Relaxed structures from a DFT study of Ti(OiPr)4 adsorbed on fluorinated β-Ga2O3(010), with 2.9 terminal F and 8.7 bridging F per nm²

They can include metastable forms and reference structures, such as a clean host or a free molecule. Learned potentials proposed many of the starting structures, and made any amorphous part.

A slab (C12F48Ga72H28O88Ti), relaxed in r2SCAN+rVV10 with the first 72 atoms held:
249
Lattice="14.7104 0 0 -4.4115 14.0154 0 0 0 34" pbc="T T F"
F 13.488 1.44 5
F 4.675 3.244 5.003
F 2.211 6.112 5
F 8.108 7.915 5.003
F 5.643 10.784 5
F -3.169 12.587 5.003
F 7.36 0.002 5.186
F 10.793 4.674 5.186
F -0.485 9.345 5.186
F 9.076 2.338 5.371
F -2.201 7.009 5.371
F 1.232 11.681 5.371
Ga 7.438 1.64 6.223
Ga 10.717 3.036 6.223
Ga 10.871 6.312 6.223
Ga -0.56 7.708 6.223
Ga -0.407 10.984 6.223
Ga 2.873 12.38 6.223
O 5.654 1.234 6.608
F 10.861 1.157 6.645
F 0.913 1.261 6.573
Ga 13.829 2.127 6.566
Ga 4.328 2.552 6.566
F 2.534 3.415 6.571
O 12.501 3.443 6.608
F 7.294 3.521 6.646
F -0.417 5.828 6.645
F 4.346 5.933 6.573
O 9.086 5.906 6.608
Ga 2.551 6.799 6.566
Ga 7.761 7.224 6.566
O 1.223 8.115 6.608
F 5.967 8.087 6.571
F 10.727 8.192 6.646
F 3.016 10.5 6.645
O -2.191 10.578 6.608
F 7.779 10.605 6.573
Ga 5.984 11.471 6.566
Ga -3.517 11.896 6.566
O 4.656 12.787 6.608
F 9.4 12.759 6.571
F -0.55 12.864 6.646
O 8.216 1.153 7.832
O 9.938 3.523 7.832
O 11.649 5.825 7.832
O -1.339 8.194 7.832
O 0.372 10.496 7.832
O 2.094 12.866 7.832
Ga 9.756 0.036 7.893
O 3.457 1.29 7.922
O -0.012 3.388 7.92
Ga 8.399 4.641 7.893
Ga 13.189 4.707 7.893
O 6.89 5.962 7.922
O 3.421 8.059 7.92
Ga -2.879 9.313 7.893
Ga 1.912 9.379 7.893
O 10.323 10.633 7.922
O 6.854 12.731 7.92
Ga 0.554 13.985 7.893
Ga 1.768 0.598 8.054
O 13.315 1.168 8.084
O 4.841 3.509 8.086
Ga 1.677 4.079 8.053
Ga 5.201 5.27 8.054
O 2.037 5.84 8.084
O 8.274 8.181 8.086
Ga 5.11 8.751 8.053
Ga 8.634 9.941 8.054
O 5.47 10.512 8.084
O -3.004 12.853 8.086
Ga 8.543 13.423 8.053
Ga 7.355 1.83 9.318
Ga 10.804 2.846 9.311
Ga 10.794 6.5 9.318
Ga -0.49 7.52 9.332
Ga -0.479 11.176 9.322
Ga 2.945 12.19 9.322
O 10.556 1.032 9.371
O 7.591 3.647 9.371
O -0.726 5.704 9.376
O 11.043 8.314 9.375
O 2.707 10.375 9.371
O -0.243 12.992 9.377
O 5.616 1.163 9.473
O 12.537 3.525 9.469
O 9.057 5.824 9.463
O 1.256 8.185 9.475
O -2.215 10.493 9.467
O 4.684 12.869 9.469
O 0.952 1.201 9.579
Ga -0.687 2.194 9.561
Ga 4.117 2.502 9.572
O 2.472 3.494 9.622
O 4.395 5.876 9.586
Ga 2.735 6.838 9.575
Ga 7.567 7.161 9.556
O 5.925 8.154 9.587
O 7.821 10.546 9.584
Ga 6.174 11.531 9.556
Ga -3.71 11.831 9.554
O 9.353 12.821 9.585
O 10.02 3.526 10.843
Ga 9.766 0.155 10.884
O 8.125 1.15 10.861
Ga 8.385 4.528 10.88
Ga -1.495 4.825 10.903
O 11.556 5.807 10.853
O -1.236 8.192 10.889
Ga -2.875 9.193 10.886
Ga 1.927 9.483 10.883
O 0.284 10.479 10.859
O 2.181 12.885 10.859
Ga 0.534 13.885 10.896
O 3.45 1.202 10.995
O -0.005 3.482 10.995
O 6.902 5.866 10.984
O 3.419 8.156 10.989
O 10.327 10.532 10.975
O 6.848 12.835 10.981
Ga 1.722 0.512 11.109
O 13.234 1.313 11.076
O 4.873 3.384 11.097
Ga 5.161 5.191 11.126
O 1.984 5.96 11.11
O 8.359 8.045 11.069
Ga 5.155 8.835 11.127
Ga 8.591 9.86 11.12
O 5.396 10.653 11.076
O -2.929 12.713 11.068
Ga 8.588 13.515 11.121
Ga 1.743 4.141 11.228
O 2.643 10.515 12.341
O 10.471 1.166 12.368
Ga 7.302 1.755 12.39
Ga 10.836 2.922 12.364
O 7.685 3.512 12.362
O -0.852 5.822 12.393
Ga 10.761 6.423 12.38
Ga -0.427 7.562 12.435
O 11.096 8.187 12.355
Ga -0.529 11.079 12.39
Ga 2.99 12.276 12.387
O -0.162 12.839 12.364
O 5.624 1.052 12.519
O 12.505 3.621 12.524
O 9.076 5.727 12.516
Ga 7.568 7.059 12.548
O 1.255 8.284 12.55
O -2.226 10.41 12.508
Ga 6.2 11.654 12.546
Ga 10.975 11.709 12.534
O 4.678 12.97 12.53
O 0.855 1.159 12.599
Ga -0.666 2.317 12.556
Ga 4.102 2.404 12.613
O 4.366 5.904 12.619
Ga 2.79 6.968 12.581
O 6.036 8.192 12.617
O 7.741 10.54 12.611
O 9.436 12.818 12.604
O 2.557 3.512 12.787
F 12.937 1.175 13.801
F 5.286 3.486 13.769
O -0.003 3.583 13.819
F 1.806 5.861 13.84
F 8.669 8.172 13.807
F -1.297 8.376 13.846
F 5.105 10.553 13.811
F -2.608 12.795 13.809
O 6.874 12.914 13.847
Ga 9.945 0.201 13.873
O 3.447 1.087 13.855
F 8.168 1.101 13.875
F 9.989 3.599 13.855
Ga 8.214 4.474 13.867
O 6.918 5.811 13.862
F 11.592 5.83 13.906
O 3.465 8.259 13.865
Ga 11.613 9.145 13.863
Ga 2.136 9.563 13.86
F 0.344 10.442 13.88
O 10.3 10.461 13.855
F 2.154 12.954 13.874
Ga 0.36 13.798 13.876
Ga -1.387 4.846 13.954
Ga 1.653 0.636 14.176
Ga 5.152 5.417 14.226
Ga 5.256 8.685 14.22
Ga 8.512 10.054 14.22
Ga 8.662 13.302 14.214
Ga 1.704 4.008 14.442
F -0.451 6.225 14.948
F 6.907 9.395 15.09
F 10.268 13.916 15.069
H 11.733 2.903 15.224
F 3.724 4.811 15.18
F 1.609 2.12 15.268
F 5.267 7.125 15.283
F 2.539 10.406 15.348
F 8.571 11.671 15.274
F 11.32 8.438 15.448
F 10.244 0.861 15.471
F 7.924 3.832 15.47
F 0.041 13.099 15.452
O 12.953 4.445 15.795
H 0.944 8.284 15.823
C 12.091 3.32 16.166
H 13.763 1.968 16.302
O 1.28 4.437 16.311
H 10.441 4.675 16.448
H -1.377 8.986 16.487
H -0.194 10.311 16.63
H 3.019 3.44 16.785
Ti -0.335 5.436 16.784
C 12.885 2.252 16.884
C 0.647 8.354 16.885
H 12.248 1.373 17.01
H 10.165 3.038 17.046
C 10.909 3.83 16.954
C -0.496 9.338 17.025
C 2.216 3.914 17.345
O 0.221 7.053 17.267
H 3.237 5.803 17.464
H 2.689 8.06 17.542
H 2.152 9.745 17.522
H 1.133 2.065 17.611
C 1.847 8.724 17.738
H 13.201 2.595 17.869
H 11.227 4.145 17.949
C 2.772 5.079 18.13
H -0.756 9.457 18.079
C 1.54 2.875 18.212
O -0.922 4.997 18.412
H 12.334 7.2 18.604
H 1.99 5.579 18.707
H 0.743 3.313 18.811
H 3.528 4.713 18.828
H 1.574 8.643 18.793
H 2.287 2.457 18.889
H 11.409 5.896 19.372
C 12.279 6.545 19.476
C -1.161 5.727 19.617
H -0.309 6.41 19.743
H 12.139 7.168 20.362
H 12.666 4.043 20.626
C -1.22 4.744 20.77
H -0.292 4.178 20.851
H -1.379 5.278 21.709

A slab (C12F48Ga72H28O88Ti), relaxed in r2SCAN+rVV10 with the first 72 atoms held:
249
Lattice="14.7104 0 0 -4.4115 14.0154 0 0 0 34" pbc="T T F"
F 13.488 1.44 5
F 4.675 3.244 5.003
F 2.211 6.112 5
F 8.108 7.915 5.003
F 5.643 10.784 5
F -3.169 12.587 5.003
F 7.36 0.002 5.186
F 10.793 4.674 5.186
F -0.485 9.345 5.186
F 9.076 2.338 5.371
F -2.201 7.009 5.371
F 1.232 11.681 5.371
Ga 7.438 1.64 6.223
Ga 10.717 3.036 6.223
Ga 10.871 6.312 6.223
Ga -0.56 7.708 6.223
Ga -0.407 10.984 6.223
Ga 2.873 12.38 6.223
O 5.654 1.234 6.608
F 10.861 1.157 6.645
F 0.913 1.261 6.573
Ga 13.829 2.127 6.566
Ga 4.328 2.552 6.566
F 2.534 3.415 6.571
O 12.501 3.443 6.608
F 7.294 3.521 6.646
F -0.417 5.828 6.645
F 4.346 5.933 6.573
O 9.086 5.906 6.608
Ga 2.551 6.799 6.566
Ga 7.761 7.224 6.566
O 1.223 8.115 6.608
F 5.967 8.087 6.571
F 10.727 8.192 6.646
F 3.016 10.5 6.645
O -2.191 10.578 6.608
F 7.779 10.605 6.573
Ga 5.984 11.471 6.566
Ga -3.517 11.896 6.566
O 4.656 12.787 6.608
F 9.4 12.759 6.571
F -0.55 12.864 6.646
O 8.216 1.153 7.832
O 9.938 3.523 7.832
O 11.649 5.825 7.832
O -1.339 8.194 7.832
O 0.372 10.496 7.832
O 2.094 12.866 7.832
Ga 9.756 0.036 7.893
O 3.457 1.29 7.922
O -0.012 3.388 7.92
Ga 8.399 4.641 7.893
Ga 13.189 4.707 7.893
O 6.89 5.962 7.922
O 3.421 8.059 7.92
Ga -2.879 9.313 7.893
Ga 1.912 9.379 7.893
O 10.323 10.633 7.922
O 6.854 12.731 7.92
Ga 0.554 13.985 7.893
Ga 1.768 0.598 8.054
O 13.315 1.168 8.084
O 4.841 3.509 8.086
Ga 1.677 4.079 8.053
Ga 5.201 5.27 8.054
O 2.037 5.84 8.084
O 8.274 8.181 8.086
Ga 5.11 8.751 8.053
Ga 8.634 9.941 8.054
O 5.47 10.512 8.084
O -3.004 12.853 8.086
Ga 8.543 13.423 8.053
Ga 7.368 1.826 9.326
Ga 10.787 2.837 9.321
Ga 10.793 6.508 9.322
Ga -0.483 7.515 9.315
Ga -0.486 11.177 9.309
Ga 2.956 12.186 9.319
O 10.555 1.022 9.381
O 7.604 3.64 9.37
O -0.744 5.701 9.385
O 11.042 8.322 9.384
O 2.727 10.368 9.375
O -0.24 12.99 9.37
O 5.63 1.148 9.468
O 12.521 3.527 9.479
O 9.055 5.83 9.464
O 1.256 8.193 9.46
O -2.221 10.502 9.462
O 4.698 12.85 9.476
O 0.952 1.215 9.582
Ga 14.01 2.188 9.562
Ga 4.134 2.489 9.555
O 2.484 3.479 9.587
O 4.379 5.862 9.585
Ga 2.739 6.857 9.555
Ga 7.569 7.174 9.566
O 5.915 8.143 9.585
O 7.841 10.528 9.621
Ga 6.196 11.515 9.576
Ga -3.719 11.835 9.562
O 9.354 12.831 9.584
O 0.304 10.485 10.834
Ga 9.781 0.123 10.902
O 8.133 1.12 10.858
O 10.024 3.531 10.856
Ga 8.381 4.533 10.882
Ga 13.163 4.831 10.904
O 11.517 5.835 10.895
O -1.244 8.184 10.855
Ga -2.873 9.222 10.893
Ga 1.936 9.485 10.887
O 2.19 12.851 10.87
Ga 0.553 13.869 10.881
O 3.46 1.195 10.973
O -0.035 3.494 11.003
O 6.887 5.859 10.976
O 3.416 8.144 10.977
O 10.315 10.549 10.995
O 6.865 12.815 11.002
Ga 1.718 0.529 11.122
O 13.231 1.315 11.087
O 4.921 3.362 11.07
Ga 1.711 4.159 11.124
Ga 5.158 5.178 11.118
O 1.93 5.976 11.07
O 8.338 8.048 11.089
Ga 5.156 8.818 11.135
O 5.462 10.623 11.108
O -2.934 12.737 11.06
Ga 8.592 13.509 11.127
Ga 8.581 9.865 11.214
O 7.683 3.483 12.342
Ga -0.514 11.11 12.344
O -0.177 12.874 12.343
O 10.458 1.175 12.386
Ga 7.326 1.724 12.391
Ga 10.809 2.934 12.398
O -0.905 5.804 12.406
Ga 10.673 6.508 12.387
Ga -0.429 7.53 12.372
O 11.139 8.242 12.396
O -2.199 10.446 12.445
O 2.638 10.476 12.396
Ga 3.011 12.237 12.398
O 5.635 1.042 12.52
Ga 4.114 2.36 12.536
O 9.036 5.714 12.507
Ga 2.761 6.954 12.542
O 1.244 8.267 12.506
Ga 11.002 11.725 12.549
O 4.69 12.945 12.527
O 0.872 1.222 12.613
Ga -0.671 2.328 12.555
O 2.57 3.477 12.606
O 12.492 3.627 12.57
O 4.275 5.809 12.609
Ga 7.522 7.05 12.575
O 5.956 8.109 12.625
Ga 6.231 11.586 12.631
O 9.468 12.853 12.611
O 7.801 10.488 12.797
F -1.144 8.534 13.72
O 3.444 1.114 13.842
F 12.944 1.202 13.823
F 5.218 3.449 13.805
O 6.841 5.749 13.847
F 1.672 5.845 13.802
F 8.634 8.113 13.755
O 3.408 8.206 13.842
F 5.06 10.526 13.782
F 0.384 10.572 13.836
F -2.597 12.857 13.786
O 6.89 12.916 13.846
Ga 9.945 0.171 13.875
F 8.159 1.048 13.878
O 0.019 3.594 13.891
F 9.994 3.672 13.882
Ga 8.158 4.447 13.859
Ga 11.741 9.179 13.9
Ga 2.043 9.487 13.879
O 10.427 10.478 13.895
F 2.142 12.908 13.875
Ga 0.356 13.807 13.865
Ga -1.368 4.819 13.976
F 11.444 6.155 14.033
Ga 1.662 0.718 14.214
Ga 1.819 3.964 14.223
Ga 5.054 5.306 14.212
Ga 8.684 13.352 14.207
Ga 5.155 8.561 14.251
Ga 8.67 10.02 14.429
F -0.868 6.416 14.908
F 0.079 0.095 15.083
F 3.409 4.577 15.098
H -1.768 10.942 15.147
F 1.741 2.344 15.279
H 11.787 2.658 15.314
F 7.783 3.569 15.335
F 4.981 6.809 15.296
F 6.515 9.08 15.262
F 8.745 11.892 15.306
F 10.24 0.839 15.472
F 0.044 13.16 15.462
O 12.467 4.568 15.642
O 11.896 8.474 15.647
F 2.048 9.784 15.604
H 8.604 6.754 15.685
F 8.94 9.404 16.05
H -0.585 2.553 16.211
C 12.075 3.259 16.177
Ti 12.25 6.498 16.214
H -0.693 10.045 16.234
C -1.657 10.553 16.165
H 0.431 4.898 16.4
H 10.948 10.143 16.398
H 10.032 3.832 16.583
H 0.455 7.412 16.6
C -2.803 9.655 16.57
H 8.276 5.286 16.67
C 8.386 6.371 16.683
H -1.627 11.439 16.801
C 13.261 2.624 16.87
H 7.435 6.817 16.981
C 10.884 3.385 17.092
H 1.934 5.538 17.117
O 10.756 6.43 17.116
H 12.989 1.614 17.185
C 0.859 5.412 17.265
H 10.589 2.385 17.407
O -1.226 6.631 17.494
C 0.207 6.771 17.453
C 9.476 6.8 17.637
H 9.479 7.893 17.675
H 13.532 3.196 17.759
H 11.137 3.978 17.973
C -2.712 9.269 18.026
H 0.698 4.777 18.137
H 11.226 8.564 18.32
H -1.741 8.85 18.276
H -2.854 10.181 18.608
C 0.668 7.435 18.737
H 1.756 7.52 18.731
H 0.257 8.439 18.836
H 9.284 5.131 18.991
C 9.326 6.22 19.029
H 8.398 6.584 19.473
H 0.365 6.842 19.601
H 10.157 6.52 19.67

The free adsorbate (C12H28O4Ti), relaxed in r2SCAN+rVV10:
45
C12H28O4Ti
Ti -0.017 0.034 -0.859
C -2.131 1.342 1.761
C -0.852 0.572 2.04
C -1.008 -0.42 3.179
O -0.455 -0.132 0.879
H -1.989 2.022 0.919
H -2.938 0.649 1.513
H -2.43 1.925 2.634
H -0.053 1.285 2.291
H -1.794 -1.14 2.94
H -0.078 -0.966 3.34
H -1.275 0.094 4.104
C -1.312 -3.182 -1.57
C -2.106 -1.928 -1.897
C -3.266 -1.722 -0.936
O -1.264 -0.795 -1.878
H -0.461 -3.281 -2.245
H -0.936 -3.129 -0.544
H -1.936 -4.074 -1.66
H -2.498 -2.011 -2.92
H -3.805 -0.806 -1.182
H -3.963 -2.561 -0.982
H -2.888 -1.638 0.085
C 2.15 -2.694 0.21
C 2.65 -1.374 -0.353
C 3.188 -0.46 0.737
O 1.609 -0.728 -1.059
H 2.956 -3.228 0.717
H 1.348 -2.509 0.929
H 1.762 -3.327 -0.588
H 3.448 -1.573 -1.081
H 2.395 -0.236 1.454
H 3.549 0.475 0.31
H 4.013 -0.939 1.27
C 2.146 2.856 -1.128
C 0.676 3 -1.482
C -0.01 4.077 -0.658
O -0.004 1.78 -1.291
H 2.687 3.78 -1.337
H 2.6 2.046 -1.701
H 2.25 2.626 -0.064
H 0.587 3.256 -2.547
H 0.455 5.05 -0.83
H -1.066 4.144 -0.92
H 0.069 3.839 0.405
